Relaxed structures from a DFT study of the (40-45) twin boundary in WC-type TaN

They can include metastable forms and reference structures, such as a clean host or a free molecule. Learned potentials proposed many of the starting structures, and made any amorphous part.

One form of the boundary (66 N and 66 Ta atoms), relaxed in r2SCAN:
132
Lattice="2.9365 0 0 1.4683 17.1706 0 0 0 29.1994" pbc="T T T"
Ta 1.468 13.646 0.121
N 1.468 15.886 0.161
Ta 2.937 9.811 0.664
N 2.937 12.05 0.657
Ta 1.468 6.02 1.134
N 1.468 8.228 1.219
Ta 2.937 2.196 1.459
N 2.937 4.418 1.608
Ta 2.937 15.544 1.774
N 1.468 0.604 1.885
Ta 1.468 11.72 2.281
N 1.468 13.964 2.283
Ta 2.937 7.919 2.897
N 2.937 10.131 2.895
Ta 1.468 4.052 3.258
N 1.468 6.309 3.383
Ta 2.937 0.199 3.501
N 2.937 2.439 3.697
Ta 2.937 13.619 3.899
N 2.937 15.836 3.859
N 1.468 12.169 4.3
Ta 1.468 9.943 4.604
Ta 2.937 5.934 5.036
N 2.937 8.271 5.182
Ta 1.468 1.991 5.359
N 1.468 4.287 5.468
N 2.937 0.423 5.613
Ta 2.937 16.024 5.876
Ta 1.468 12.882 6.294
N 1.468 10.76 6.486
Ta 1.468 7.803 6.842
N 2.937 14.343 7.026
Ta 2.937 3.809 7.081
N 2.937 6.263 7.174
Ta 2.937 10.979 7.988
N 2.937 8.832 8.082
Ta 1.468 14.878 8.404
N 1.468 12.597 8.535
Ta 1.468 1.623 8.717
N 2.937 16.566 8.824
Ta 2.937 5.462 9.212
N 2.937 3.245 9.255
Ta 1.468 9.094 9.669
N 1.468 6.94 9.886
Ta 2.937 12.95 10.113
N 2.937 10.721 10.2
Ta 1.468 16.853 10.431
N 1.468 14.594 10.584
N 1.468 1.293 10.923
Ta 1.468 3.521 10.884
Ta 2.937 7.289 11.421
N 2.937 5.076 11.458
Ta 1.468 11.074 11.828
N 1.468 8.883 11.928
Ta 2.937 14.926 12.196
N 2.937 12.687 12.323
Ta 2.937 1.597 12.574
N 1.468 16.533 12.66
N 1.468 3.18 13.089
Ta 1.468 5.417 13.085
N 2.937 7.016 13.624
Ta 2.937 9.228 13.57
Ta 1.468 13.027 13.956
N 1.468 10.817 14.077
Ta 2.937 16.856 14.29
N 2.937 14.628 14.421
Ta 2.937 3.525 14.721
N 2.937 1.285 14.76
N 1.468 5.12 15.257
Ta 1.468 7.359 15.263
Ta 2.937 11.151 15.734
N 2.937 8.943 15.819
Ta 1.468 14.975 16.059
N 1.468 12.753 16.207
Ta 1.468 1.627 16.373
N 2.937 16.566 16.485
N 2.937 3.206 16.883
Ta 2.937 5.451 16.881
N 1.468 7.04 17.495
Ta 1.468 9.252 17.497
Ta 2.937 13.119 17.858
N 2.937 10.862 17.983
Ta 1.468 16.972 18.101
N 1.468 14.732 18.297
N 1.468 1.334 18.459
Ta 1.468 3.552 18.498
N 2.937 5.001 18.9
Ta 2.937 7.228 19.203
Ta 1.468 11.236 19.635
N 1.468 8.9 19.782
Ta 2.937 15.18 19.958
N 2.937 12.883 20.068
N 1.468 16.747 20.213
Ta 1.468 1.147 20.475
Ta 2.937 4.289 20.894
N 2.937 6.411 21.086
Ta 2.937 9.368 21.442
N 1.468 2.828 21.625
Ta 1.468 13.362 21.681
N 1.468 10.908 21.774
Ta 1.468 6.191 22.588
N 1.468 8.339 22.682
Ta 2.937 2.293 23.003
N 2.937 4.574 23.134
Ta 2.937 15.548 23.316
N 1.468 0.604 23.424
Ta 1.468 11.709 23.812
N 1.468 13.926 23.854
Ta 2.937 8.076 24.268
N 2.937 10.23 24.486
Ta 1.468 4.22 24.712
N 1.468 6.449 24.8
Ta 2.937 0.318 25.03
N 2.937 2.576 25.183
Ta 2.937 13.649 25.484
N 2.937 15.877 25.523
Ta 1.468 9.882 26.02
N 1.468 12.094 26.057
Ta 2.937 6.097 26.427
N 2.937 8.287 26.528
Ta 1.468 2.245 26.795
N 1.468 4.483 26.923
Ta 1.468 15.574 27.174
N 2.937 0.638 27.26
Ta 2.937 11.754 27.685
N 2.937 13.99 27.688
Ta 1.468 7.943 28.17
N 1.468 10.154 28.223
Ta 2.937 4.143 28.556
N 2.937 6.354 28.677
Ta 1.468 0.315 28.889
N 1.468 2.543 29.021

One form of the boundary (66 N and 66 Ta atoms), relaxed in r2SCAN:
132
Lattice="2.9365 0 0 1.4683 17.1706 0 0 0 28.8357" pbc="T T T"
Ta 1.468 13.754 0.104
N 1.468 15.961 0.157
Ta 2.937 9.906 0.608
N 2.937 12.16 0.633
Ta 1.468 6.069 1.056
N 1.468 8.3 1.135
Ta 2.937 2.231 1.441
N 2.937 4.464 1.538
Ta 2.937 15.622 1.812
N 1.468 0.654 1.907
Ta 1.468 11.828 2.247
N 1.468 14.048 2.307
Ta 2.937 7.974 2.776
N 2.937 10.201 2.795
Ta 1.468 4.113 3.169
N 1.468 6.368 3.263
Ta 2.937 0.232 3.573
N 2.937 2.511 3.659
Ta 2.937 13.792 3.989
N 2.937 15.937 3.959
N 1.468 12.162 4.235
Ta 1.468 9.94 4.457
Ta 2.937 6.025 4.899
N 2.937 8.291 5.023
Ta 1.468 2.159 5.325
N 1.468 4.426 5.356
Ta 2.937 16.529 6.122
Ta 1.468 12.652 6.163
N 1.468 10.514 6.4
N 2.937 14.302 6.451
Ta 1.468 7.875 6.684
N 2.937 1.069 6.778
Ta 2.937 3.928 6.923
N 2.937 6.304 7.023
Ta 2.937 10.876 7.855
N 2.937 8.754 7.993
Ta 1.468 14.763 8.068
N 1.468 12.54 8.339
Ta 1.468 1.507 8.405
N 2.937 16.407 8.506
N 2.937 3.149 8.99
Ta 2.937 5.441 9.05
Ta 1.468 9.026 9.53
N 1.468 6.876 9.728
Ta 2.937 12.907 9.896
N 2.937 10.673 10.04
Ta 1.468 16.761 10.161
N 1.468 14.534 10.322
Ta 1.468 3.425 10.649
N 1.468 1.193 10.656
N 2.937 4.978 11.247
Ta 2.937 7.208 11.252
Ta 1.468 11.03 11.632
N 1.468 8.816 11.746
Ta 2.937 14.881 11.962
N 2.937 12.649 12.105
Ta 2.937 1.507 12.341
N 1.468 16.469 12.427
N 1.468 3.081 12.869
Ta 1.468 5.308 12.878
N 2.937 6.92 13.414
Ta 2.937 9.161 13.355
Ta 1.468 12.995 13.732
N 1.468 10.767 13.845
Ta 2.937 16.801 14.091
N 2.937 14.591 14.205
Ta 2.937 3.417 14.522
N 2.937 1.21 14.574
Ta 1.468 7.265 15.026
N 1.468 5.011 15.051
Ta 2.937 11.101 15.474
N 2.937 8.871 15.553
Ta 1.468 14.939 15.859
N 1.468 12.706 15.956
Ta 1.468 1.548 16.23
N 2.937 16.516 16.325
N 2.937 3.123 16.725
Ta 2.937 5.342 16.665
N 1.468 6.97 17.213
Ta 1.468 9.196 17.193
Ta 2.937 13.057 17.587
N 2.937 10.803 17.681
Ta 1.468 16.939 17.99
N 1.468 14.66 18.076
N 1.468 1.234 18.377
Ta 1.468 3.379 18.407
N 2.937 5.009 18.653
Ta 2.937 7.231 18.874
Ta 1.468 11.145 19.317
N 1.468 8.88 19.44
Ta 2.937 15.012 19.743
N 2.937 12.745 19.773
Ta 1.468 0.642 20.539
Ta 2.937 4.518 20.58
N 2.937 6.656 20.818
N 1.468 2.868 20.869
Ta 2.937 9.296 21.102
N 1.468 16.101 21.196
Ta 1.468 13.243 21.341
N 1.468 10.867 21.441
Ta 1.468 6.294 22.273
N 1.468 8.417 22.411
Ta 2.937 2.408 22.486
N 2.937 4.631 22.757
Ta 2.937 15.664 22.823
N 1.468 0.764 22.924
N 1.468 14.022 23.408
Ta 1.468 11.73 23.468
Ta 2.937 8.145 23.948
N 2.937 10.295 24.146
Ta 1.468 4.264 24.314
N 1.468 6.498 24.457
Ta 2.937 0.41 24.579
N 2.937 2.637 24.74
Ta 2.937 13.745 25.067
N 2.937 15.978 25.074
Ta 1.468 9.962 25.669
N 1.468 12.192 25.665
Ta 2.937 6.141 26.05
N 2.937 8.355 26.164
Ta 1.468 2.29 26.38
N 1.468 4.522 26.523
N 2.937 0.702 26.845
Ta 1.468 15.663 26.759
Ta 2.937 11.863 27.296
N 2.937 14.09 27.287
Ta 1.468 8.01 27.773
N 1.468 10.251 27.832
Ta 2.937 4.176 28.15
N 2.937 6.404 28.263
Ta 1.468 0.369 28.508
N 1.468 2.58 28.623

One form of the boundary (68 N and 68 Ta atoms), relaxed in r2SCAN:
136
Lattice="2.9365 0 0 1.4683 17.1706 0 0 0 30.0281" pbc="T T T"
Ta 1.468 13.785 0.179
N 1.468 16.045 0.206
Ta 2.937 9.946 0.633
N 2.937 12.179 0.697
Ta 1.468 6.163 1.035
N 1.468 8.371 1.134
Ta 2.937 2.342 1.44
N 2.937 4.566 1.521
Ta 2.937 15.688 1.811
N 1.468 0.749 1.919
Ta 1.468 11.845 2.312
N 1.468 14.087 2.338
Ta 2.937 8.088 2.799
N 2.937 10.276 2.88
Ta 1.468 4.213 3.176
N 1.468 6.488 3.248
Ta 2.937 0.337 3.567
N 2.937 2.598 3.685
Ta 2.937 13.733 3.942
N 2.937 15.974 3.866
N 1.468 12.26 4.383
Ta 1.468 10.057 4.592
Ta 2.937 6.184 4.873
N 2.937 8.448 5.069
N 1.468 4.547 5.32
Ta 1.468 2.223 5.381
N 2.937 0.53 5.667
Ta 2.937 15.73 5.906
Ta 1.468 12.773 6.448
N 1.468 10.605 6.622
Ta 1.468 7.988 6.808
Ta 2.937 4.26 6.908
N 2.937 6.503 6.94
N 2.937 14.195 7.226
Ta 2.937 0.352 7.678
Ta 2.937 10.862 8.192
N 1.468 4.573 8.33
N 2.937 8.73 8.293
Ta 1.468 14.703 8.674
Ta 1.468 2.469 8.763
N 1.468 12.457 8.759
N 2.937 16.346 9.174
Ta 2.937 5.241 9.727
Ta 1.468 8.939 9.904
N 2.937 3.163 10.066
N 1.468 6.766 10.256
Ta 2.937 12.809 10.382
N 2.937 10.571 10.451
Ta 1.468 16.772 10.813
N 1.468 14.466 10.881
N 1.468 1.113 11.476
Ta 1.468 3.369 11.496
Ta 2.937 7.166 11.794
N 2.937 4.984 11.948
Ta 1.468 10.934 12.106
N 1.468 8.752 12.245
Ta 2.937 14.792 12.521
N 2.937 12.549 12.62
N 1.468 16.368 13.049
Ta 2.937 1.41 13.057
Ta 1.468 5.305 13.545
N 1.468 3.037 13.606
Ta 2.937 9.101 13.898
N 2.937 6.897 14.016
Ta 1.468 12.891 14.279
N 1.468 10.684 14.386
Ta 2.937 16.687 14.719
N 2.937 14.477 14.784
N 2.937 1.126 15.22
Ta 2.937 3.386 15.193
Ta 1.468 7.225 15.647
N 1.468 4.992 15.711
Ta 2.937 11.008 16.049
N 2.937 8.8 16.148
N 1.468 12.605 16.535
Ta 1.468 14.828 16.454
Ta 1.468 1.482 16.825
N 2.937 16.422 16.933
Ta 2.937 5.326 17.326
N 2.937 3.084 17.353
Ta 1.468 9.082 17.813
N 1.468 6.895 17.895
Ta 2.937 12.958 18.19
N 2.937 10.683 18.262
Ta 1.468 16.834 18.581
N 1.468 14.572 18.699
N 1.468 1.197 18.88
Ta 1.468 3.437 18.956
N 2.937 4.911 19.397
Ta 2.937 7.114 19.606
Ta 1.468 10.986 19.887
N 1.468 8.722 20.083
N 2.937 12.624 20.334
Ta 2.937 14.948 20.395
N 1.468 16.64 20.681
Ta 1.468 1.44 20.92
Ta 2.937 4.398 21.462
N 2.937 6.565 21.636
Ta 2.937 9.183 21.822
Ta 1.468 12.911 21.922
N 1.468 10.668 21.954
N 1.468 2.976 22.24
Ta 1.468 16.819 22.692
Ta 1.468 6.309 23.206
N 1.468 8.441 23.307
N 2.937 12.597 23.344
Ta 2.937 2.468 23.688
N 2.937 4.714 23.773
Ta 2.937 14.702 23.777
N 1.468 0.825 24.188
Ta 1.468 11.93 24.741
Ta 2.937 8.232 24.918
N 1.468 14.008 25.08
N 2.937 10.404 25.27
Ta 1.468 4.362 25.396
N 1.468 6.6 25.465
Ta 2.937 0.399 25.827
N 2.937 2.705 25.895
Ta 2.937 13.802 26.51
N 2.937 16.057 26.49
Ta 1.468 10.004 26.808
N 1.468 12.187 26.962
Ta 2.937 6.237 27.12
N 2.937 8.418 27.259
Ta 1.468 2.379 27.535
N 1.468 4.621 27.634
N 2.937 0.803 28.063
Ta 1.468 15.76 28.071
Ta 2.937 11.866 28.559
N 2.937 14.134 28.62
Ta 1.468 8.07 28.912
N 1.468 10.274 29.03
Ta 2.937 4.279 29.293
N 2.937 6.487 29.4
Ta 1.468 0.483 29.733
N 1.468 2.694 29.798

The cleaved cell (66 N and 66 Ta atoms, net moment 1.4 μB), relaxed in r2SCAN:
132
Lattice="2.9365 0 0 1.4683 17.1706 0 0 0 42.1994" pbc="T T F"
Ta 1.468 12.966 6.707
N 1.468 11.062 6.814
N 2.937 14.42 7.325
N 2.937 5.801 7.463
Ta 2.937 3.742 7.619
Ta 1.468 7.091 8.117
Ta 2.937 10.971 8.3
N 2.937 8.759 8.511
Ta 1.468 14.942 8.729
N 1.468 12.666 8.88
Ta 1.468 1.532 9.142
N 2.937 16.535 9.299
N 2.937 3.165 9.679
Ta 2.937 5.374 9.755
Ta 1.468 9.164 10.086
N 1.468 6.976 10.218
Ta 2.937 12.992 10.469
N 2.937 10.77 10.575
Ta 1.468 16.824 10.887
N 1.468 14.6 10.956
Ta 1.468 3.468 11.339
N 1.468 1.259 11.371
N 2.937 5.072 11.921
Ta 2.937 7.314 11.855
Ta 1.468 11.109 12.221
N 1.468 8.901 12.343
Ta 2.937 14.916 12.606
N 2.937 12.699 12.715
Ta 2.937 1.579 13.016
N 1.468 16.518 13.091
N 1.468 3.178 13.526
Ta 1.468 5.422 13.518
N 2.937 7.026 14.048
Ta 2.937 9.249 13.987
Ta 1.468 13.033 14.366
N 1.468 10.831 14.486
Ta 2.937 16.846 14.718
N 2.937 14.625 14.838
N 2.937 1.279 15.191
Ta 2.937 3.526 15.152
N 1.468 5.127 15.684
Ta 1.468 7.372 15.689
N 2.937 8.954 16.238
Ta 2.937 11.161 16.152
Ta 1.468 14.973 16.481
N 1.468 12.757 16.625
Ta 1.468 1.627 16.798
N 2.937 16.565 16.908
N 2.937 3.209 17.307
Ta 2.937 5.457 17.308
N 1.468 7.049 17.921
Ta 1.468 9.263 17.921
Ta 2.937 13.125 18.281
N 2.937 10.872 18.405
Ta 1.468 16.973 18.522
N 1.468 14.735 18.719
N 1.468 1.336 18.878
Ta 1.468 3.555 18.92
N 2.937 5.001 19.325
Ta 2.937 7.233 19.631
Ta 1.468 11.25 20.06
N 1.468 8.91 20.206
Ta 2.937 15.186 20.383
N 2.937 12.896 20.494
N 1.468 16.75 20.633
Ta 1.468 1.15 20.891
Ta 2.937 4.268 21.322
N 2.937 6.393 21.504
Ta 2.937 9.386 21.863
N 1.468 2.81 22.062
Ta 1.468 13.377 22.115
N 1.468 10.925 22.201
Ta 1.468 6.186 23.002
N 1.468 8.341 23.09
Ta 2.937 2.27 23.44
N 2.937 4.562 23.555
Ta 2.937 15.546 23.767
N 1.468 0.587 23.884
Ta 1.468 11.734 24.241
N 1.468 13.935 24.309
Ta 2.937 8.087 24.675
N 2.937 10.25 24.901
Ta 1.468 4.204 25.128
N 1.468 6.45 25.202
Ta 2.937 0.301 25.489
N 2.937 2.556 25.618
Ta 2.937 13.661 25.944
N 2.937 15.87 26
Ta 1.468 9.906 26.431
N 1.468 12.112 26.508
Ta 2.937 6.096 26.816
N 2.937 8.303 26.92
Ta 1.468 2.219 27.23
N 1.468 4.472 27.32
N 2.937 0.615 27.732
Ta 1.468 15.565 27.662
Ta 2.937 11.779 28.137
N 2.937 13.994 28.186
Ta 1.468 7.96 28.542
N 1.468 10.181 28.635
Ta 2.937 4.13 28.937
N 2.937 6.359 29.029
Ta 1.468 0.29 29.372
N 1.468 2.521 29.441
Ta 1.468 13.652 29.838
N 1.468 15.869 29.901
Ta 2.937 9.837 30.26
N 2.937 12.066 30.343
Ta 1.468 6.016 30.654
N 1.468 8.245 30.746
Ta 2.937 2.194 31.07
N 2.937 4.426 31.142
Ta 2.937 15.525 31.546
N 1.468 0.605 31.579
Ta 1.468 11.725 31.986
N 1.468 13.942 32.079
Ta 2.937 7.905 32.385
N 2.937 10.124 32.464
Ta 1.468 4.106 32.777
N 1.468 6.311 32.881
Ta 2.937 0.292 33.216
N 2.937 2.506 33.278
N 2.937 15.872 33.617
Ta 2.937 13.504 33.766
Ta 1.468 9.691 34.093
N 1.468 12.083 34.075
Ta 2.937 5.892 34.5
N 2.937 8.314 34.49
Ta 1.468 2.239 34.918
N 1.468 4.431 34.889
N 2.937 0.768 35.492
Ta 2.937 16.358 35.478

The cleaved cell (66 N and 66 Ta atoms, net moment 0.2 μB), relaxed in r2SCAN:
132
Lattice="2.9365 0 0 1.4683 17.1706 0 0 0 42.1994" pbc="T T F"
N 2.948 5.824 6.856
Ta 2.948 3.74 7.028
Ta 1.48 7.109 7.51
Ta 2.948 11.048 7.839
N 2.948 8.856 7.917
Ta 1.48 14.875 8.234
N 1.48 12.669 8.332
Ta 1.48 1.552 8.528
N 2.948 16.485 8.7
N 2.948 3.188 9.078
Ta 2.948 5.404 9.153
Ta 1.48 9.188 9.495
N 1.48 7.01 9.625
Ta 2.948 12.991 9.907
N 2.948 10.786 9.977
Ta 1.48 16.828 10.275
N 1.48 14.602 10.368
Ta 1.48 3.483 10.735
N 1.48 1.271 10.763
N 2.948 5.091 11.321
Ta 2.948 7.333 11.261
N 1.48 8.921 11.749
Ta 1.48 11.12 11.66
Ta 2.948 14.933 12.029
N 2.948 12.712 12.14
Ta 2.948 1.593 12.412
N 1.48 16.53 12.496
N 1.48 3.192 12.924
Ta 1.48 5.436 12.919
N 2.948 7.042 13.45
Ta 2.948 9.262 13.401
Ta 1.48 13.051 13.789
N 1.48 10.845 13.901
Ta 2.948 16.866 14.127
N 2.948 14.643 14.252
N 2.948 1.297 14.594
Ta 2.948 3.54 14.554
N 1.48 5.142 15.085
Ta 1.48 7.386 15.094
N 2.948 8.969 15.644
Ta 2.948 11.177 15.567
Ta 1.48 14.994 15.896
N 1.48 12.774 16.037
Ta 1.48 1.646 16.207
N 2.948 16.585 16.318
N 2.948 3.227 16.713
Ta 2.948 5.473 16.71
N 1.48 7.065 17.321
Ta 1.48 9.278 17.328
Ta 2.948 13.143 17.693
N 2.948 10.887 17.812
Ta 1.48 16.994 17.933
N 1.48 14.753 18.13
N 1.48 1.355 18.292
Ta 1.48 3.576 18.328
N 2.948 5.027 18.728
Ta 2.948 7.251 19.033
Ta 1.48 11.263 19.469
N 1.48 8.926 19.611
Ta 2.948 15.204 19.794
N 2.948 12.909 19.901
N 1.48 16.769 20.046
Ta 1.48 1.168 20.309
Ta 2.948 4.305 20.723
N 2.948 6.43 20.912
Ta 2.948 9.397 21.271
N 1.48 2.847 21.457
Ta 1.48 13.388 21.521
N 1.48 10.936 21.608
Ta 1.48 6.215 22.413
N 1.48 8.366 22.507
Ta 2.948 2.305 22.832
N 2.948 4.594 22.958
Ta 2.948 15.561 23.161
N 1.48 0.614 23.262
Ta 1.48 11.741 23.652
N 1.48 13.946 23.706
Ta 2.948 8.107 24.093
N 2.948 10.263 24.321
Ta 1.48 4.236 24.532
N 1.48 6.475 24.617
Ta 2.948 0.329 24.869
N 2.948 2.589 25.01
Ta 2.948 13.672 25.34
N 2.948 15.892 25.377
Ta 1.48 9.917 25.854
N 1.48 12.122 25.915
Ta 2.948 6.12 26.237
N 2.948 8.32 26.346
Ta 1.48 2.254 26.619
N 1.48 4.5 26.73
Ta 1.48 15.591 27.034
N 2.948 0.648 27.102
Ta 2.948 11.784 27.546
N 2.948 14.012 27.565
Ta 1.48 7.975 27.978
N 1.48 10.188 28.063
Ta 2.948 4.155 28.353
N 2.948 6.377 28.46
Ta 1.48 0.332 28.736
N 1.48 2.553 28.836
Ta 1.48 13.672 29.206
N 1.48 15.907 29.235
Ta 2.948 9.838 29.706
N 2.948 12.074 29.751
Ta 1.48 6.032 30.097
N 1.48 8.257 30.201
Ta 2.948 2.213 30.473
N 2.948 4.433 30.57
N 1.48 0.639 30.948
Ta 2.948 15.586 30.856
Ta 1.48 11.728 31.375
N 1.48 14.011 31.381
Ta 2.948 7.919 31.855
N 2.948 10.146 31.969
Ta 1.48 4.088 32.221
N 1.48 6.301 32.305
Ta 2.948 0.288 32.602
N 2.948 2.489 32.725
N 2.948 15.934 32.935
Ta 2.948 13.734 33.042
N 1.48 12.265 33.324
Ta 1.48 9.669 33.762
Ta 2.948 5.864 33.926
N 2.948 8.188 33.951
Ta 1.48 2.096 34.347
N 1.48 4.461 34.336
N 2.948 0.51 34.786
Ta 2.948 15.886 34.895
N 2.948 10.767 35.064
Ta 1.48 12.262 35.22
N 2.948 13.812 35.343
